Relaxed surfaces of SnB6 (P3m1)

Miller indices refer to the conventional cell with roughly a = 4.9 Å, c = 30.7 Å. A slab's termination, or an adsorbate's site, needn't be the most stable one. Unless it was free, the lattice is the bulk crystal's, which may come from another functional.

A (10-11) slab (144 B and 24 Sn atoms), relaxed in r2SCAN with the first 58 atoms held:
168
Lattice="4.8983 0 0 2.4491 30.9922 0 0 0 26.5258" pbc="T T F"
Sn 4.898 10.914 10.982
B 4.898 4.965 11.342
B 4.898 27.501 11.592
B 1.579 2.379 11.737
B 3.319 2.379 11.737
B 1.007 0.686 11.836
B 3.891 0.686 11.836
B 4.898 30.609 11.863
B 3.318 24.914 11.995
B 6.479 24.914 11.995
B 2.449 22.126 12.121
B 3.887 23.209 12.091
B 5.909 23.209 12.091
B 1.438 5.465 12.245
B 3.46 5.465 12.245
B 4.898 6.551 12.214
B 0.868 3.76 12.342
B 4.03 3.76 12.342
B 3.456 27.988 12.5
B 6.34 27.988 12.5
B 4.898 29.058 12.474
B 4.028 26.296 12.6
B 5.768 26.296 12.6
B 2.449 1.173 12.744
Sn 2.449 14.827 12.95
B 2.449 23.709 12.994
Sn 2.449 17.774 13.357
B 4.898 0.448 13.564
B 0.875 6.343 13.715
B 4.023 6.343 13.715
Sn 2.449 20.554 13.741
B 4.898 3.554 13.832
B 1.435 4.625 13.804
B 3.464 4.625 13.804
B 4.898 22.97 13.826
Sn 4.898 11.274 13.886
B 4.028 28.851 13.968
B 5.769 28.851 13.968
B 4.898 26.09 14.093
B 3.456 27.159 14.067
B 6.341 27.159 14.067
Sn 4.898 14.129 14.281
B 4.898 2.004 14.446
B 1.442 0.935 14.472
B 3.456 0.935 14.472
B 3.32 30.235 14.571
B 6.477 30.235 14.571
B 4.898 5.124 14.713
Sn 4.898 17.039 14.683
B 3.464 23.468 14.735
B 6.333 23.468 14.735
B 4.898 24.54 14.707
Sn 2.449 7.551 14.799
B 4.026 21.752 14.826
B 5.771 21.752 14.826
B 4.898 27.646 14.975
Sn 2.449 10.334 15.184
B 2.449 4.384 15.544
B 4.898 1.753 7.154
B 2.449 5.627 7.302
B 1.586 1.367 7.544
B 3.312 1.367 7.544
B 0.881 3.004 7.527
B 4.017 3.004 7.527
B 4.898 0.231 7.571
B 2.449 28.133 7.615
B 4.898 23.053 7.805
B 4.066 25.461 7.926
B 5.73 25.461 7.926
B 1.554 4.398 8.099
B 3.345 4.398 8.099
B 0.904 6.112 8.068
B 3.994 6.112 8.068
B 2.449 7.024 8.094
B 3.405 23.866 8.097
B 6.391 23.866 8.097
B 2.449 29.698 8.175
B 3.341 26.908 8.314
B 6.455 26.908 8.314
B 4.011 28.611 8.274
B 5.785 28.611 8.274
Sn 4.898 15.527 8.428
B 4.898 24.386 8.961
Sn 4.898 18.416 9.169
B 2.449 1.099 9.35
Sn 4.898 21.208 9.378
B 1.568 6.95 9.542
B 3.33 6.95 9.542
B 2.449 4.154 9.602
B 1.003 5.22 9.624
B 3.896 5.22 9.624
Sn 2.449 11.834 9.646
B 2.449 23.554 9.654
B 3.328 29.463 9.717
B 6.469 29.463 9.717
B 2.449 26.66 9.841
B 3.893 27.753 9.836
B 5.903 27.753 9.836
Sn 2.449 14.743 9.909
B 2.449 2.605 10.246
B 0.902 1.558 10.287
B 3.996 1.558 10.287
B 4.029 30.849 10.351
B 5.767 30.849 10.351
B 2.449 5.704 10.521
Sn 2.449 17.69 10.49
B 3.883 24.067 10.541
B 5.914 24.067 10.541
B 2.449 25.134 10.529
Sn 4.898 8.158 10.645
B 3.318 22.334 10.61
B 6.478 22.334 10.61
B 2.449 28.24 10.722
B 2.449 26.909 15.849
B 1.546 0.073 16.02
B 3.352 0.073 16.02
B 0.87 1.772 15.958
B 4.028 1.772 15.958
B 2.449 30.028 16.063
B 4.034 24.341 16.193
B 5.763 24.341 16.193
B 4.898 21.526 16.31
B 3.459 22.613 16.297
B 6.338 22.613 16.297
B 1.011 4.876 16.409
B 3.887 4.876 16.409
B 2.449 5.979 16.378
B 1.574 3.17 16.569
B 3.325 3.17 16.569
B 3.898 27.4 16.721
B 5.898 27.4 16.721
B 2.449 28.491 16.695
B 3.322 25.697 16.876
B 6.474 25.697 16.876
B 4.898 0.538 16.959
Sn 4.898 14.242 17.186
B 4.898 23.118 17.162
Sn 4.898 17.203 17.703
B 1.556 5.784 17.87
B 3.342 5.784 17.87
B 2.449 22.409 17.921
B 0.891 4.065 17.986
B 4.007 4.065 17.986
B 2.449 2.984 18.135
Sn 2.449 10.677 18.065
Sn 4.898 20.048 18.152
B 3.35 28.278 18.206
B 6.447 28.278 18.206
B 4.015 26.568 18.302
B 5.782 26.568 18.302
Sn 4.898 7.331 18.437
B 2.449 25.48 18.463
B 2.449 4.579 18.636
Sn 2.449 13.504 18.561
B 3.952 22.85 18.746
B 5.844 22.85 18.746
B 0.858 0.322 18.79
B 4.04 0.322 18.79
B 2.449 1.457 18.755
B 4.016 29.68 18.763
B 5.78 29.68 18.763
B 2.449 23.852 18.88
B 2.449 27.061 18.948
B 3.248 21.289 19.01
B 6.549 21.289 19.01
Sn 2.449 16.432 19.213
B 4.898 30.924 19.158
Sn 4.898 9.872 19.494

A (11-22) slab (240 B and 40 Sn atoms), relaxed in r2SCAN with the first 142 atoms held:
280
Lattice="8.484 0 0 0 31.0889 0 0 0 28.9217" pbc="T T F"
B 7.656 4.564 11.535
B 1.823 26.146 11.472
B 0.831 5.175 11.629
Sn 4.242 11.239 11.573
B 4.493 27.189 11.638
B 5.154 1.998 11.698
B 3.737 6.255 11.664
B 0.504 21.864 11.672
B 1.163 27.788 11.733
B 0.501 3.431 11.928
B 3.833 28.83 11.9
B 3.414 4.498 11.951
Sn 4.242 14.085 12.027
B 3.412 22.898 11.977
B 5.073 5.108 12.052
Sn 1.414 14.588 12.108
B 5.07 23.508 12.078
B 7.983 24.576 12.101
B 4.651 30.265 12.129
B 7.321 0.219 12.295
B 3.33 26.009 12.331
B 3.991 0.818 12.391
B 7.979 6.145 12.354
B 4.746 21.753 12.367
B 7.654 22.831 12.399
Sn 4.242 16.986 12.49
B 0.828 23.442 12.493
B 6.661 1.861 12.557
Sn 1.414 17.526 12.576
B 6.237 27.03 12.632
B 7.903 27.629 12.728
B 7.482 3.294 12.786
B 3.741 24.463 12.804
B 2.325 28.693 12.76
B 1.657 4.338 12.952
B 6.823 4.949 13.05
Sn 1.414 20.297 13.018
B 7.572 25.897 13.031
B 6.159 30.128 12.988
B 1.995 26.961 13.062
B 1.011 6.007 13.219
B 3.234 21.616 13.229
B 3.661 27.56 13.157
B 0.581 0.06 13.29
B 2.247 0.659 13.385
B 5.154 1.724 13.416
Sn 2.828 7.335 13.43
B 5.903 22.672 13.397
B 2.586 23.282 13.495
B 6.567 28.582 13.459
B 0.501 3.157 13.643
B 5.245 24.327 13.661
B 1.917 30.017 13.688
B 4.823 31.081 13.719
B 6.489 0.591 13.815
Sn 2.828 10.108 13.873
B 6.065 25.76 13.89
B 3.414 4.178 13.954
B 5.073 4.79 14.048
Sn 0 10.853 13.992
B 0.912 1.612 14.116
B 7.979 5.869 14.083
B 4.746 21.478 14.091
B 0.251 26.803 14.056
B 5.405 27.402 14.152
B 4.743 3.045 14.347
B 8.075 28.444 14.318
B 7.656 4.112 14.369
Sn 0 13.699 14.446
B 7.654 22.512 14.396
B 0.831 4.722 14.47
Sn 5.656 14.202 14.526
B 0.828 23.122 14.497
B 3.741 24.19 14.519
B 0.409 29.879 14.547
B 7.572 25.623 14.749
B 3.079 30.922 14.714
B 8.233 0.432 14.809
B 3.737 5.759 14.773
B 0.504 21.367 14.786
B 3.412 22.445 14.818
Sn 0 16.6 14.909
B 5.07 23.056 14.911
B 2.419 1.475 14.976
Sn 5.656 17.14 14.995
B 1.995 26.644 15.051
B 3.661 27.243 15.147
B 3.24 2.908 15.204
B 7.983 24.078 15.222
B 6.567 28.307 15.178
B 5.899 3.952 15.371
Sn 5.656 19.911 15.437
B 3.33 25.511 15.449
B 1.917 29.742 15.407
B 2.581 4.563 15.468
B 6.237 26.576 15.481
B 5.253 5.621 15.637
B 7.476 21.23 15.647
B 7.903 27.174 15.576
B 4.823 30.763 15.708
B 6.489 0.273 15.804
B 0.912 1.338 15.835
Sn 7.07 6.949 15.849
B 1.661 22.286 15.816
B 6.828 22.896 15.913
B 2.325 28.196 15.877
B 4.743 2.771 16.062
B 1.003 23.941 16.08
B 6.159 29.631 16.106
B 0.581 30.695 16.138
B 2.247 0.205 16.233
Sn 7.07 9.723 16.292
B 1.823 25.374 16.309
B 7.656 3.792 16.373
Sn 4.242 10.467 16.41
B 5.154 1.226 16.535
B 0.831 4.404 16.466
B 3.737 5.483 16.501
B 0.504 21.092 16.509
B 4.493 26.417 16.475
B 1.163 27.016 16.571
B 3.833 28.059 16.737
B 0.501 2.659 16.766
B 3.414 3.726 16.788
B 3.412 22.126 16.814
B 5.073 4.336 16.889
Sn 4.242 13.314 16.864
Sn 1.414 13.816 16.945
B 5.07 22.737 16.915
B 7.983 23.804 16.938
B 4.651 29.494 16.966
B 7.321 30.536 17.132
B 3.991 0.046 17.228
B 7.979 5.373 17.191
B 4.746 20.981 17.204
B 7.654 22.059 17.236
B 3.33 25.237 17.168
Sn 4.242 16.214 17.327
B 0.828 22.67 17.33
B 6.661 1.089 17.394
Sn 1.414 16.755 17.413
B 6.237 26.258 17.469
B 3.448 23.404 7.405
B 4.944 24.008 7.412
Sn 4.448 20.072 7.745
B 4.767 22.345 7.677
B 6.295 27.73 7.922
B 3.701 24.865 7.967
B 7.821 28.36 8.015
B 7.577 26.816 8.318
Sn 1.441 20.556 8.487
B 0.647 0.791 8.577
B 3.189 22.203 8.592
B 2.176 1.417 8.667
B 6.015 23.317 8.664
B 6.547 29.107 8.682
B 2.43 23.951 8.769
B 5.229 25.003 8.799
B 6.035 26.433 9.041
B 1.925 30.965 8.983
B 0.9 2.169 9.335
B 3.514 5.028 9.267
B 0.39 27.54 9.293
B 5.038 5.632 9.416
B 4.749 22.213 9.403
B 5.247 28.121 9.376
B 7.585 23.239 9.491
B 8.082 29.204 9.506
B 4.785 4.062 9.599
B 0.877 23.859 9.589
Sn 2.362 18.127 9.717
B 3.7 24.941 9.685
B 0.389 30.617 9.734
Sn 5.446 17.806 9.826
B 3.229 0.6 9.945
B 0.489 22.146 9.933
B 7.583 26.347 9.913
B 8.085 1.188 10.045
B 3.747 6.417 10.041
B 2.441 2.279 10.141
B 3.399 23.173 10.085
B 5.052 23.79 10.129
Sn 0.087 16.371 10.151
B 1.938 27.411 10.157
B 3.709 28.009 10.25
B 3.239 3.7 10.345
B 8.003 24.788 10.345
B 6.532 29.066 10.346
B 6.086 4.736 10.635
B 3.31 26.293 10.589
B 6.222 27.305 10.649
B 1.942 30.501 10.579
B 2.424 5.345 10.717
Sn 5.732 20.554 10.725
B 4.771 0.463 10.817
B 7.486 21.997 10.817
B 7.89 27.916 10.753
B 6.538 1.06 10.914
B 5.305 6.479 10.883
B 0.899 2.115 10.999
B 1.632 23.053 10.987
B 2.345 28.935 11.014
B 6.846 23.653 11.073
B 4.776 3.553 11.201
B 1.001 24.696 11.234
B 0.584 0.373 11.318
B 6.137 30.428 11.251
B 2.255 0.98 11.407
Sn 7.113 10.712 11.45
Sn 6.854 7.965 11.624
Sn 1.665 19.37 17.256
B 7.487 2.536 17.634
B 7.905 26.862 17.55
B 2.348 27.892 17.614
B 3.71 23.684 17.663
B 1.637 3.578 17.786
B 6.864 4.181 17.889
B 7.591 25.121 17.87
B 6.14 29.388 17.853
B 1.008 5.231 18.033
B 3.205 20.782 18.01
B 1.948 26.174 17.953
B 3.716 26.771 18.05
B 6.064 21.892 18.149
B 0.595 30.403 18.112
Sn 2.773 6.615 18.169
B 2.406 22.506 18.239
B 2.263 31.01 18.214
B 5.177 0.943 18.277
B 6.545 27.824 18.293
B 0.486 2.437 18.521
Sn 2.705 9.365 18.545
B 5.25 23.544 18.515
B 1.953 29.253 18.519
B 4.775 30.314 18.618
B 3.44 3.456 18.748
B 6.049 24.96 18.724
B 6.548 30.912 18.71
B 5.104 4.078 18.811
Sn 8.433 10.286 18.771
B 4.752 20.819 18.841
B 0.402 26.047 18.823
B 8.025 5.094 18.933
B 5.258 26.635 18.924
B 0.904 0.88 18.956
B 8.098 27.703 19.134
B 4.793 2.311 19.198
B 7.62 3.374 19.277
B 3.707 23.191 19.275
B 0.904 3.987 19.369
Sn 5.782 13.077 19.352
B 0.403 29.115 19.358
B 3.739 5.07 19.502
B 3.466 21.62 19.467
B 7.587 25.067 19.536
B 3.238 30.193 19.488
Sn 0.498 13.026 19.631
B 4.984 22.223 19.593
B 8.098 30.779 19.575
B 2.453 0.779 19.819
B 6.564 27.356 19.889
B 3.254 2.206 20.052
B 6.07 3.293 20.109
Sn 6.908 6.628 20.149
B 2.466 3.894 20.2
B 6.309 25.814 20.206
B 1.938 29.211 20.183
B 5.299 5.045 20.333
Sn 4.869 10.464 20.286
B 7.843 26.443 20.297
B 0.913 0.408 20.552
B 4.792 2.345 20.884
B 0.661 29.953 20.853
B 2.194 30.583 20.954
B 3.752 4.739 21.118
Sn 7.326 9.151 21.249
Sn 3.399 13.133 21.159
Sn 2.129 10.505 21.371
B 3.524 3.181 21.47
B 5.039 3.809 21.5

A (11-20) slab (240 B and 40 Sn atoms), relaxed in r2SCAN with the first 88 atoms held:
280
Lattice="8.484 0 0 0 30.7006 0 0 0 26.961" pbc="T T F"
B 1.917 0.729 11.902
B 0.912 3.448 11.902
B 4.743 4.899 11.9
B 3.737 7.646 11.907
B 4.746 23.061 11.904
B 3.741 25.807 11.9
B 7.572 27.258 11.901
B 6.567 29.976 11.902
B 4.823 1.785 12.038
B 6.489 2.391 12.038
B 7.656 5.956 12.046
B 0.831 6.574 12.042
B 7.654 24.131 12.042
B 0.828 24.749 12.046
B 1.995 28.314 12.038
B 3.661 28.92 12.038
B 0.581 1.785 12.473
B 2.247 2.391 12.474
B 3.414 5.956 12.466
B 5.073 6.574 12.47
B 3.412 24.131 12.47
B 5.07 24.749 12.466
B 6.237 28.314 12.474
B 7.903 28.92 12.473
B 6.159 0.729 12.61
B 5.154 3.448 12.61
B 0.501 4.899 12.612
B 7.979 7.646 12.605
B 0.504 23.061 12.608
B 7.983 25.807 12.612
B 3.33 27.258 12.61
B 2.325 29.976 12.61
B 4.651 0.729 13.481
B 7.321 1.785 13.481
B 3.991 2.391 13.481
B 6.661 3.448 13.481
B 7.482 4.899 13.481
B 1.657 5.956 13.481
B 6.823 6.574 13.481
B 1.011 7.646 13.481
Sn 2.828 8.99 13.481
Sn 2.828 11.799 13.481
Sn 0 12.553 13.481
Sn 0 15.436 13.481
Sn 5.656 15.945 13.481
Sn 0 18.373 13.481
Sn 5.656 18.92 13.481
Sn 5.656 21.726 13.481
B 7.476 23.061 13.481
B 1.661 24.131 13.481
B 6.828 24.749 13.481
B 1.003 25.807 13.481
B 1.823 27.258 13.481
B 4.493 28.314 13.481
B 1.163 28.92 13.481
B 3.833 29.976 13.481
B 0.501 4.899 14.349
B 7.983 25.807 14.349
B 6.159 0.729 14.351
B 5.154 3.448 14.351
B 7.979 7.646 14.356
B 0.504 23.061 14.353
B 3.33 27.258 14.351
B 2.325 29.976 14.351
B 0.581 1.785 14.488
B 2.247 2.391 14.487
B 3.414 5.956 14.495
B 5.073 6.574 14.491
B 3.412 24.131 14.491
B 5.07 24.749 14.495
B 6.237 28.314 14.487
B 7.903 28.92 14.488
B 4.823 1.785 14.923
B 6.489 2.391 14.923
B 7.656 5.956 14.915
B 0.831 6.574 14.919
B 7.654 24.131 14.919
B 0.828 24.749 14.915
B 1.995 28.314 14.923
B 3.661 28.92 14.923
B 1.917 0.729 15.059
B 0.912 3.448 15.059
B 4.743 4.899 15.062
B 3.737 7.646 15.055
B 4.746 23.061 15.057
B 3.741 25.807 15.061
B 7.572 27.258 15.06
B 6.567 29.976 15.059
Sn 8.078 15.029 7.085
B 4.898 1.79 7.267
B 6.433 2.43 7.265
B 7.761 6.161 7.337
B 0.73 24.554 7.333
B 2.056 28.282 7.264
B 3.59 28.922 7.267
B 0.792 6.786 7.405
B 7.7 23.926 7.407
B 6.177 0.953 7.813
B 5.151 3.268 7.806
B 0.545 5.244 7.783
B 7.944 25.47 7.778
B 3.337 27.443 7.804
B 2.312 29.757 7.813
B 7.991 7.64 7.938
B 0.505 23.074 7.936
Sn 2.999 12.016 8.542
B 4.64 0.722 8.613
B 6.692 3.522 8.588
B 7.492 4.97 8.582
Sn 0.141 17.749 8.647
Sn 5.682 18.639 8.564
B 0.996 25.744 8.578
B 1.796 27.19 8.586
B 3.847 29.988 8.613
B 7.477 1.817 8.652
B 3.855 2.405 8.658
B 1.824 6.056 8.698
B 6.705 6.662 8.706
B 1.788 24.056 8.701
B 6.668 24.653 8.696
B 4.633 28.305 8.657
B 1.011 28.892 8.652
B 1.054 7.817 8.757
B 7.448 22.897 8.758
Sn 0.279 12.971 9.018
Sn 2.653 9.352 9.203
Sn 5.916 21.325 9.282
B 0.549 4.941 9.441
B 7.941 25.771 9.439
B 6.192 0.737 9.463
B 0.537 1.801 9.519
B 2.305 2.403 9.523
B 5.144 3.485 9.457
B 3.376 6.002 9.532
B 5.144 6.623 9.539
Sn 6.551 15.597 9.456
B 3.349 24.086 9.533
B 5.116 24.701 9.53
B 3.345 27.223 9.455
B 6.183 28.305 9.523
B 7.95 28.907 9.52
B 2.296 29.971 9.464
B 7.976 7.716 9.586
B 0.522 23.01 9.582
B 4.834 1.805 10.047
B 6.505 2.423 10.041
B 1.983 28.285 10.04
B 3.654 28.903 10.046
B 1.896 0.758 10.134
B 0.94 3.447 10.13
B 4.728 4.957 10.13
B 7.679 5.998 10.069
B 0.859 6.623 10.105
B 3.781 7.646 10.146
B 4.71 23.053 10.14
B 7.637 24.091 10.103
B 0.814 24.72 10.067
B 3.762 25.75 10.128
B 7.547 27.261 10.13
B 6.59 29.95 10.134
Sn 0.88 15.371 10.572
B 0.41 0.739 11.02
B 3.056 1.791 11.025
B 8.262 2.402 11.02
B 2.421 3.45 11.024
B 3.246 4.916 11.021
B 5.879 5.969 11.037
B 2.621 6.578 11.031
Sn 4.102 15.443 11.02
Sn 4.164 18.355 11.027
Sn 1.356 18.929 11.017
B 3.239 23.07 11.049
B 5.868 24.126 11.031
B 2.611 24.74 11.032
B 5.242 25.789 11.021
B 6.065 27.256 11.023
B 0.223 28.305 11.021
B 5.429 28.916 11.024
B 8.075 29.968 11.02
B 5.251 7.642 11.055
Sn 7.072 11.865 11.07
Sn 4.239 12.556 11.104
Sn 1.477 21.687 11.148
Sn 7.01 9.05 11.151
Sn 7.01 9.05 15.81
Sn 1.477 21.687 15.813
B 0.41 0.739 15.942
B 3.056 1.791 15.936
B 8.262 2.402 15.941
B 2.421 3.45 15.937
B 3.246 4.916 15.94
B 5.879 5.969 15.924
B 2.621 6.578 15.93
B 5.251 7.642 15.906
Sn 7.072 11.865 15.891
Sn 4.239 12.556 15.857
Sn 4.102 15.443 15.941
Sn 4.164 18.355 15.934
Sn 1.356 18.929 15.944
B 3.239 23.07 15.912
B 5.868 24.126 15.93
B 2.611 24.74 15.929
B 5.242 25.789 15.94
B 6.065 27.256 15.938
B 0.223 28.305 15.94
B 5.429 28.916 15.937
B 8.075 29.968 15.941
Sn 0.88 15.371 16.389
B 1.896 0.758 16.827
B 0.94 3.447 16.831
B 4.728 4.957 16.831
B 3.781 7.646 16.815
B 4.71 23.053 16.821
B 3.762 25.75 16.833
B 7.547 27.261 16.831
B 6.59 29.95 16.827
B 4.834 1.805 16.914
B 6.505 2.423 16.92
B 7.679 5.998 16.892
B 0.859 6.623 16.856
B 7.637 24.091 16.858
B 0.814 24.72 16.894
B 1.983 28.285 16.921
B 3.654 28.903 16.915
B 0.537 1.801 17.442
B 2.305 2.403 17.438
B 3.376 6.002 17.429
B 5.144 6.623 17.422
B 7.976 7.716 17.375
B 0.522 23.01 17.379
B 3.349 24.086 17.428
B 5.116 24.701 17.431
B 6.183 28.305 17.438
B 7.95 28.907 17.441
B 6.192 0.737 17.498
B 5.144 3.485 17.504
B 0.549 4.941 17.52
Sn 6.551 15.597 17.505
B 7.941 25.771 17.522
B 3.345 27.223 17.506
B 2.296 29.971 17.497
Sn 5.916 21.325 17.679
Sn 2.653 9.352 17.758
Sn 0.279 12.971 17.944
B 1.054 7.817 18.204
B 7.448 22.897 18.203
B 4.64 0.722 18.348
B 7.477 1.817 18.309
B 3.855 2.405 18.303
B 1.824 6.056 18.263
B 6.705 6.662 18.255
Sn 0.141 17.749 18.314
B 1.788 24.056 18.26
B 6.668 24.653 18.265
B 4.633 28.305 18.304
B 1.011 28.892 18.309
B 3.847 29.988 18.348
B 6.692 3.522 18.373
B 7.492 4.97 18.379
Sn 2.999 12.016 18.419
Sn 5.682 18.639 18.397
B 0.996 25.744 18.383
B 1.796 27.19 18.375
B 7.991 7.64 19.023
B 0.505 23.074 19.025
B 6.177 0.953 19.148
B 2.312 29.757 19.148
B 5.151 3.268 19.155
B 0.545 5.244 19.178
B 7.944 25.47 19.183
B 3.337 27.443 19.157
B 7.761 6.161 19.624
B 0.792 6.786 19.556
B 7.7 23.926 19.554
B 0.73 24.554 19.628
B 4.898 1.79 19.694
B 6.433 2.43 19.696
B 2.056 28.282 19.697
B 3.59 28.922 19.694
Sn 8.078 15.029 19.876

A (11-21) slab (240 B and 40 Sn atoms), relaxed in r2SCAN with the first 114 atoms held:
280
Lattice="8.484 0 0 4.242 30.7981 0 0 0 27.9583" pbc="T T F"
B 12.317 29.492 11.48
B 0.409 0.142 11.595
B 3.079 1.195 11.679
B 8.233 1.8 11.728
B 2.419 2.852 11.812
B 8.988 22.529 11.8
B 3.24 4.299 11.927
B 5.899 5.352 12.011
B 3.412 23.584 12.023
B 7.983 25.266 12.014
B 2.581 5.969 12.06
B 5.253 7.037 12.145
B 5.07 24.201 12.076
B 11.814 26.713 12.131
Sn 7.07 8.378 12.252
B 10.809 29.423 12.348
B 7.654 23.55 12.449
B 6.237 27.755 12.351
B 7.903 28.359 12.4
B 1.917 0.073 12.463
Sn 7.07 11.178 12.476
Sn 4.242 11.929 12.536
B 4.746 22.473 12.502
B 9.312 24.167 12.494
B 4.823 1.115 12.683
B 6.489 1.719 12.731
B 0.912 2.783 12.679
B 3.741 25.21 12.724
B 4.743 4.23 12.792
Sn 4.242 14.803 12.765
Sn 9.898 15.31 12.805
B 7.572 26.657 12.838
B 10.479 27.72 12.785
B 12.145 28.325 12.833
B 7.656 5.272 13.022
B 3.737 6.968 13.018
Sn 4.242 17.73 12.999
Sn 9.898 18.276 13.042
B 0.581 1.08 13.117
B 0.831 5.889 13.068
B 6.567 29.367 13.053
B 6.159 0.017 13.169
B 2.247 1.685 13.165
Sn 9.898 21.073 13.265
B 5.154 2.727 13.386
B 3.414 5.238 13.441
B 3.234 22.404 13.371
B 8.985 4.173 13.503
B 5.073 5.855 13.494
B 5.903 23.47 13.456
B 11.07 24.086 13.506
B 5.245 25.141 13.59
B 7.979 6.912 13.715
B 6.065 26.587 13.705
B 8.735 27.64 13.789
B 5.405 28.245 13.837
B 8.075 29.297 13.921
B 8.893 30.746 14.037
B 7.321 1 14.121
B 3.991 1.605 14.169
B 4.746 22.335 14.241
B 6.661 2.658 14.253
B 7.482 4.104 14.368
B 1.657 5.158 14.452
B 6.823 5.775 14.502
B 7.654 23.389 14.464
B 9.312 24.006 14.517
B 3.741 25.071 14.455
B 1.011 6.843 14.587
B 7.572 26.518 14.572
Sn 2.828 8.183 14.694
B 10.479 27.56 14.793
B 12.145 28.165 14.841
B 6.567 29.228 14.789
Sn 2.828 10.983 14.917
B 8.988 22.279 14.943
B 3.412 23.355 14.89
B 5.07 23.972 14.936
B 10.401 30.677 14.905
Sn 8.484 11.735 14.977
B 0.581 0.92 15.125
B 5.154 2.588 15.12
B 2.247 1.525 15.173
B 8.985 4.035 15.234
Sn 8.484 14.608 15.206
Sn 5.656 15.115 15.247
B 7.983 25.015 15.165
B 6.237 27.525 15.227
B 11.814 26.462 15.279
B 7.903 28.13 15.275
Sn 8.484 17.535 15.44
B 3.414 5.077 15.464
B 5.073 5.694 15.509
B 7.979 6.773 15.459
Sn 5.656 18.081 15.483
B 10.809 29.172 15.495
B 4.823 0.886 15.558
B 6.489 1.49 15.607
B 6.159 30.62 15.61
Sn 5.656 20.878 15.707
B 0.912 2.532 15.827
B 7.476 22.209 15.813
B 4.743 3.979 15.944
B 7.656 5.044 15.883
B 0.831 5.66 15.936
B 10.145 23.275 15.898
B 6.828 23.892 15.947
B 9.487 24.946 16.031
B 10.307 26.393 16.146
B 3.737 6.717 16.156
B 4.493 27.445 16.23
B 9.647 28.05 16.279
B 12.317 29.103 16.363
B 4.651 30.551 16.478
B 3.453 23.761 7.381
B 4.968 24.39 7.356
B 6.296 28.1 7.593
B 7.828 28.737 7.646
B 4.738 22.867 7.835
B 4.894 1.488 7.925
B 3.701 25.266 7.881
B 6.429 2.123 7.971
B 7.577 27.22 8.063
Sn 4.412 17.442 8.182
Sn 10.042 18.385 8.229
B 7.77 5.797 8.314
B 6.551 29.528 8.256
B 6.172 0.609 8.403
B 9.287 6.411 8.422
B 5.149 2.919 8.578
B 3.194 22.619 8.637
B 9.039 4.848 8.697
B 6.027 23.776 8.681
B 10.906 24.378 8.727
B 5.237 25.468 8.7
B 6.037 26.907 8.824
B 8.001 7.237 8.997
Sn 10.13 21.018 9.005
B 8.874 28.012 8.981
B 5.252 28.6 9.024
B 8.086 29.691 9.071
B 4.637 0.321 9.183
B 7.473 1.403 9.309
B 3.851 1.994 9.361
B 6.689 3.102 9.378
B 7.498 4.535 9.477
B 4.752 22.662 9.469
B 7.589 23.738 9.516
B 9.356 24.355 9.564
B 3.697 25.427 9.559
B 1.832 5.6 9.669
B 6.71 6.21 9.717
B 7.586 26.871 9.691
B 1.066 7.354 9.834
B 10.425 27.945 9.845
Sn 3.007 11.608 9.922
B 12.192 28.548 9.892
B 6.536 29.609 9.918
B 6.188 0.267 10.031
Sn 8.091 14.961 9.976
B 8.954 22.661 10.038
Sn 5.234 15.377 10.092
B 3.389 23.699 10.081
B 5.052 24.325 10.097
B 0.531 1.32 10.183
B 2.304 1.922 10.233
B 5.14 3.007 10.241
B 8.002 25.35 10.244
B 9.035 4.443 10.334
Sn 2.648 8.872 10.42
B 11.789 26.858 10.367
B 6.224 27.884 10.359
B 7.895 28.498 10.414
B 3.37 5.5 10.523
B 5.146 6.119 10.568
B 7.998 7.179 10.643
Sn 8.503 17.78 10.572
Sn 5.704 18.482 10.593
B 10.833 29.535 10.585
B 1.897 0.238 10.709
B 4.831 1.287 10.695
B 6.5 1.9 10.738
B 0.935 2.907 10.918
Sn 5.711 21.233 10.921
B 7.485 22.605 10.946
B 4.726 4.418 11.036
B 7.685 5.45 11.031
B 10.108 23.659 11.013
B 0.863 6.067 11.108
B 6.851 24.269 11.063
B 9.483 25.319 11.137
B 3.772 7.097 11.255
B 10.307 26.78 11.257
B 4.465 27.829 11.338
Sn 9.216 12.691 11.356
B 9.671 28.434 11.389
B 3.055 0.811 16.569
B 8.261 1.417 16.62
B 2.42 2.465 16.701
B 8.941 22.175 16.705
B 3.244 3.926 16.82
B 5.876 4.976 16.891
B 2.62 5.585 16.941
B 3.38 23.178 16.852
B 5.036 23.791 16.927
B 7.998 24.833 16.92
B 5.248 6.644 17.005
Sn 7.005 8.053 17.014
B 11.792 26.337 17.039
B 6.227 27.347 17.219
B 10.83 29.007 17.249
Sn 4.369 11.395 17.348
B 4.727 22.06 17.328
B 7.895 27.961 17.262
Sn 7.197 10.818 17.386
B 7.572 23.137 17.391
B 9.357 23.758 17.436
B 6.136 30.509 17.373
B 4.832 0.748 17.545
B 6.503 1.363 17.599
B 0.938 2.389 17.591
B 3.691 24.805 17.624
B 4.726 3.897 17.712
Sn 4.191 14.278 17.66
Sn 9.991 20.468 17.654
B 7.586 26.243 17.714
B 10.422 27.323 17.725
Sn 9.773 13.88 17.785
Sn 4.083 17.26 17.821
B 12.195 27.925 17.774
B 7.676 4.927 17.857
B 0.856 5.555 17.872
B 3.774 6.582 17.909
B 6.538 28.979 17.927
B 10.433 30.435 18.04
B 0.535 0.699 18.067
B 2.302 1.301 18.113
Sn 9.737 17.797 18.132
B 3.183 21.9 18.137
B 6.01 23.031 18.244
B 5.142 2.376 18.267
B 10.898 23.658 18.292
B 0.545 3.823 18.397
B 3.373 4.891 18.391
B 5.14 5.511 18.434
B 7.976 6.599 18.473
B 5.225 24.713 18.479
Sn 7.762 15.719 18.618
B 6.039 26.143 18.576
B 8.876 27.252 18.596
B 5.253 27.842 18.648
B 8.089 28.925 18.777
B 7.476 0.647 18.934
B 8.882 30.353 18.888
B 3.853 1.235 18.977
Sn 2.653 8.207 19.003
B 4.726 21.986 18.988
B 6.69 2.342 19.134
B 1.822 4.876 19.228
B 7.489 3.785 19.257
B 6.7 5.478 19.268
B 1.055 6.635 19.314
B 3.685 24.419 19.277
B 7.577 26.327 19.378
B 3.444 22.85 19.533
Sn 8.706 11.907 19.604
B 4.953 23.454 19.63
B 6.554 28.635 19.555
B 10.419 30.517 19.703
Sn 2.963 10.795 19.821
B 5.15 2.028 19.894
Sn 5.253 15.729 20.009
B 6.296 27.121 19.985
B 7.831 27.756 20.033
B 9.024 3.996 20.071
B 7.99 6.384 20.104
B 4.899 0.512 20.312
B 6.43 1.148 20.364
B 7.756 4.868 20.6
B 0.79 5.498 20.577
